Relaxed structures from a DFT study of Ti(NMe2)4 adsorbed on bare CoSi2(111), ending in a Si-Co-Si trilayer

They can include metastable forms and reference structures, such as a clean host or a free molecule. Learned potentials proposed many of the starting structures, and made any amorphous part.

A slab (C8Co27H24N4Si54Ti), relaxed in r2SCAN+rVV10 with the first 27 atoms held:
118
Lattice="11.2586 0 0 -5.6293 9.7502 0 0 0 32" pbc="T T F"
Si 0 0 5
Si 3.753 0 5
Si 7.506 0 5
Si -1.876 3.25 5
Si 1.876 3.25 5
Si 5.629 3.25 5
Si -3.753 6.5 5
Si 0 6.5 5
Si 3.753 6.5 5
Co 0 2.167 5.766
Co 3.753 2.167 5.766
Co 7.506 2.167 5.766
Co -1.876 5.417 5.766
Co 1.876 5.417 5.766
Co 5.629 5.417 5.766
Co -3.753 8.667 5.766
Co 0 8.667 5.766
Co 3.753 8.667 5.766
Si 1.876 1.083 6.532
Si 5.629 1.083 6.532
Si 9.382 1.083 6.532
Si 0 4.333 6.532
Si 3.753 4.333 6.532
Si 7.506 4.333 6.532
Si -1.876 7.583 6.532
Si 1.876 7.583 6.532
Si 5.629 7.583 6.532
Si 0.005 2.163 8.049
Si 3.758 2.164 8.049
Si 7.506 2.154 8.044
Si -1.866 5.423 8.044
Si 1.88 5.421 8.041
Si 5.628 5.418 8.041
Si -3.748 8.664 8.049
Si 0.005 8.664 8.041
Si 3.75 8.661 8.041
Co 1.885 1.079 8.844
Co 5.628 1.075 8.85
Co 9.388 1.076 8.842
Co 0.009 4.332 8.842
Co 3.755 4.332 8.839
Co 7.513 4.33 8.816
Co -1.869 7.588 8.85
Co 1.879 7.582 8.838
Co 5.631 7.582 8.839
Si -1.866 3.244 9.559
Si 1.884 3.249 9.597
Si 5.63 3.245 9.559
Si -3.748 6.502 9.559
Si 0.007 6.501 9.619
Si 3.753 6.5 9.611
Si -5.624 9.745 9.597
Si -1.872 9.748 9.625
Si 1.879 9.744 9.619
Si 1.887 1.078 11.138
Si 9.406 1.066 11.142
Si 0.027 4.322 11.142
Si 3.75 4.319 11.139
Si 7.517 4.328 11.088
Si 1.881 7.581 11.118
Si 5.64 7.593 11.138
Si 5.614 1.066 11.155
Si -1.869 7.606 11.155
Co -1.87 3.247 11.835
Co 5.648 3.252 11.829
Co 7.514 6.483 11.83
Co 0.045 0.016 11.903
Co 7.51 0 11.911
Co 1.885 3.204 11.904
Co 0.002 6.497 11.912
Co 3.768 6.492 11.901
Co 3.709 0.026 11.951
Si 7.516 2.174 12.467
Si -1.877 5.405 12.467
Si 1.889 5.431 12.5
Si 5.646 5.407 12.483
Si 3.747 8.649 12.499
Si 0.01 8.662 12.537
Si -0.015 2.176 12.614
Si 3.79 2.207 12.634
Si -3.768 8.614 12.634
H 9.741 0.694 14.306
H 0.511 4.217 14.312
Ti 1.892 1.075 14.421
N -0.021 2.177 14.47
N 3.788 2.21 14.487
N -3.772 8.617 14.487
H 5.182 0.617 14.685
H 5.876 2.241 14.746
H 2.733 4.032 14.713
H -1.694 8.213 14.688
H 5.381 8.611 14.707
H -2.748 6.796 14.75
C 10.1 1.417 15.039
C 0.065 3.541 15.042
H 4.467 4.141 15.023
H 6.159 7.06 15.025
C 5.022 1.63 15.056
C -2.651 7.843 15.059
C 3.58 3.51 15.152
C 6.257 8.144 15.151
H 9.277 2.099 15.264
H -0.939 3.91 15.267
H 10.374 0.869 15.939
H 0.675 3.576 15.944
H 4.976 1.631 16.143
H -2.676 7.885 16.146
H 3.398 3.346 16.218
H 6.305 8.387 16.216
H 3.659 0.062 16.387
N 1.819 1.116 16.387
C 2.93 0.481 17.072
H 0.068 2.121 17.066
C 0.946 1.609 17.434
H 3.454 1.199 17.723
H -3.052 9.417 17.724
H 0.606 0.781 18.076
H 1.488 2.31 18.089

A slab (C8Co27H24N4Si54Ti), relaxed in rev-vdW-DF2 with the first 27 atoms held:
118
Lattice="11.3464 0 0 -5.6732 9.8263 0 0 0 32.2496" pbc="T T F"
Si 0 0 5.039
Si 3.782 0 5.039
Si 7.564 0 5.039
Si -1.891 3.275 5.039
Si 1.891 3.275 5.039
Si 5.673 3.275 5.039
Si -3.782 6.551 5.039
Si 0 6.551 5.039
Si 3.782 6.551 5.039
Co 0 2.184 5.811
Co 3.782 2.184 5.811
Co 7.565 2.184 5.811
Co -1.891 5.459 5.811
Co 1.891 5.459 5.811
Co 5.673 5.459 5.811
Co -3.782 8.735 5.811
Co 0 8.735 5.811
Co 3.782 8.735 5.811
Si 1.891 1.091 6.583
Si 5.673 1.091 6.583
Si 9.455 1.091 6.583
Si 0 4.367 6.583
Si 3.782 4.367 6.583
Si 7.564 4.367 6.583
Si -1.891 7.642 6.583
Si 1.891 7.642 6.583
Si 5.673 7.642 6.583
Si 0.003 2.182 8.114
Si 3.789 2.182 8.114
Si 7.563 2.17 8.106
Si -1.88 5.467 8.106
Si 1.895 5.466 8.103
Si 5.672 5.459 8.103
Si -3.777 8.729 8.114
Si 0.007 8.73 8.102
Si 3.778 8.727 8.103
Co 1.899 1.087 8.912
Co 5.672 1.081 8.921
Co 9.459 1.083 8.913
Co 0.009 4.369 8.913
Co 3.785 4.368 8.909
Co 7.572 4.363 8.883
Co -1.882 7.649 8.922
Co 1.893 7.641 8.912
Co 5.674 7.64 8.909
Si -1.881 3.27 9.642
Si 5.676 3.271 9.641
Si -3.777 6.551 9.641
Si 1.899 3.277 9.675
Si 0.007 6.552 9.705
Si 3.782 6.551 9.697
Si -1.886 9.823 9.71
Si 1.893 9.819 9.705
Si 5.676 9.819 9.675
Si 1.899 1.087 11.221
Si 5.657 1.071 11.246
Si 9.476 1.07 11.233
Si 0.029 4.361 11.233
Si 3.779 4.358 11.228
Si 7.578 4.359 11.176
Si 1.895 7.64 11.212
Si -1.881 7.668 11.246
Si 5.68 7.651 11.228
Co -1.879 3.268 11.932
Co 5.691 3.277 11.926
Co 7.572 6.535 11.927
Co 0.048 0.018 11.999
Co 7.565 0 12.015
Co 1.9 3.225 11.998
Co 3.797 6.543 12.005
Co 0 6.551 12.015
Co 3.729 0.031 12.058
Si 7.576 2.195 12.6
Si -1.895 5.443 12.6
Si 5.692 5.448 12.621
Si 1.901 5.475 12.635
Si 3.774 8.718 12.635
Si -0.008 2.188 12.736
Si 3.818 2.228 12.747
Si -3.802 8.681 12.748
Si 0.005 8.732 12.676
H 9.915 0.62 14.492
H 0.637 4.207 14.492
Ti 1.926 1.072 14.563
N -0.01 2.19 14.609
N 3.821 2.234 14.613
N -3.806 8.677 14.614
H 5.223 0.633 14.795
H 2.756 4.061 14.829
H -1.718 8.264 14.798
H 5.425 8.684 14.829
H 5.923 2.268 14.852
H -2.784 6.839 14.854
H 4.502 4.178 15.139
H 6.199 7.114 15.141
C 10.175 1.452 15.162
C 5.064 1.653 15.172
H 9.301 2.122 15.214
C 0.047 3.565 15.162
H -0.971 3.986 15.215
C -2.682 7.891 15.174
C 3.611 3.539 15.274
C 6.305 8.206 15.275
H 10.373 1.038 16.159
H 0.505 3.601 16.159
H 5.03 1.652 16.269
H -2.699 7.921 16.27
H 3.43 3.383 16.35
H 6.349 8.441 16.351
H 3.746 0.022 16.52
N 1.899 1.089 16.539
C 3.016 0.444 17.216
H 0.147 2.1 17.23
C 1.035 1.588 17.596
H 3.551 1.163 17.871
H -3.012 9.45 17.873
H 1.586 2.297 18.249
H 0.698 0.757 18.251

A slab (C8Co27H24N4Si54Ti), relaxed in vdW-DF2 with the first 27 atoms held:
118
Lattice="11.6053 0 0 -5.8027 10.0505 0 0 0 32.9856" pbc="T T F"
Si 0 0 5.154
Si 3.869 0 5.154
Si 7.737 0 5.154
Si -1.934 3.35 5.154
Si 1.934 3.35 5.154
Si 5.802 3.35 5.154
Si -3.869 6.7 5.154
Si 0 6.7 5.154
Si 3.869 6.7 5.154
Co 0 2.234 5.944
Co 3.869 2.234 5.944
Co 7.737 2.234 5.944
Co -1.934 5.584 5.944
Co 1.934 5.584 5.944
Co 5.802 5.584 5.944
Co -3.869 8.934 5.944
Co 0 8.934 5.944
Co 3.869 8.934 5.944
Si 1.934 1.116 6.733
Si 5.802 1.116 6.733
Si 9.671 1.116 6.733
Si 0 4.466 6.733
Si 3.869 4.466 6.733
Si 7.737 4.466 6.733
Si -1.934 7.817 6.733
Si 1.934 7.817 6.733
Si 5.802 7.817 6.733
Si 0.003 2.232 8.299
Si 3.877 2.231 8.297
Si 7.734 2.217 8.291
Si -1.922 5.594 8.292
Si 1.942 5.587 8.285
Si 5.808 5.58 8.288
Si -3.862 8.927 8.297
Si 0.009 8.928 8.282
Si 3.869 8.925 8.285
Co 1.944 1.111 9.1
Co 5.796 1.102 9.131
Co 9.677 1.107 9.118
Co 0.012 4.466 9.118
Co 3.874 4.464 9.116
Co 7.749 4.459 9.091
Co -1.925 7.83 9.132
Co 1.94 7.813 9.114
Co 5.808 7.814 9.116
Si -1.921 3.342 9.873
Si 5.808 3.344 9.868
Si 1.944 3.35 9.903
Si -3.861 6.699 9.868
Si 0.009 6.702 9.921
Si 3.871 6.699 9.915
Si -5.798 10.042 9.903
Si 1.937 10.042 9.92
Si -1.931 10.049 9.959
Si 1.938 1.115 11.442
Si 7.766 4.45 11.449
Si 5.782 1.082 11.519
Si 9.695 1.078 11.502
Si 0.045 4.466 11.502
Si 3.87 4.458 11.501
Si 1.946 7.81 11.475
Si 5.811 7.82 11.501
Si -1.915 7.853 11.519
Co -1.894 3.327 12.216
Co 5.824 3.341 12.204
Co -3.85 6.686 12.204
Co 0.069 0.018 12.279
Co 1.952 3.281 12.28
Co 0.004 6.705 12.271
Co 3.886 6.69 12.265
Co 1.932 10.044 12.271
Co 3.785 0.049 12.369
Si 7.761 2.245 12.907
Si -1.933 5.557 12.906
Si 1.942 5.602 12.944
Si 5.827 5.57 12.927
Si 3.857 8.917 12.944
Si 0 8.934 12.988
Si 0.016 2.224 13.084
Si 3.907 2.284 13.095
Si -3.892 8.875 13.094
H 10.28 0.563 15.036
Ti 2.022 1.066 15.028
N 0.024 2.218 14.997
N 3.931 2.299 14.995
H 0.781 4.215 15.036
N -3.891 8.848 14.994
H 5.323 0.681 15.229
H 2.893 4.156 15.225
H -1.793 8.455 15.225
H 5.588 8.815 15.227
H 6.048 2.293 15.262
H -2.825 7.019 15.261
H 9.548 2.108 15.471
H -0.923 4.074 15.474
C 10.446 1.491 15.576
C 5.182 1.703 15.578
C 0.061 3.606 15.577
H 4.625 4.243 15.556
H 6.38 7.273 15.557
C -2.747 8.064 15.576
C 3.729 3.624 15.671
C 6.467 8.359 15.671
H 10.591 1.26 16.631
H 0.336 3.595 16.631
H 5.134 1.72 16.665
H 3.533 3.464 16.735
H -2.785 8.098 16.663
H 6.509 8.608 16.735
N 2.07 1.038 17.038
H -1.877 10.021 17.043
C 3.2 0.387 17.732
H 0.312 2.05 17.709
C 1.183 1.544 18.098
H 3.725 1.105 18.381
H -2.96 9.623 18.381
H 0.835 0.721 18.741
H 1.72 2.252 18.749
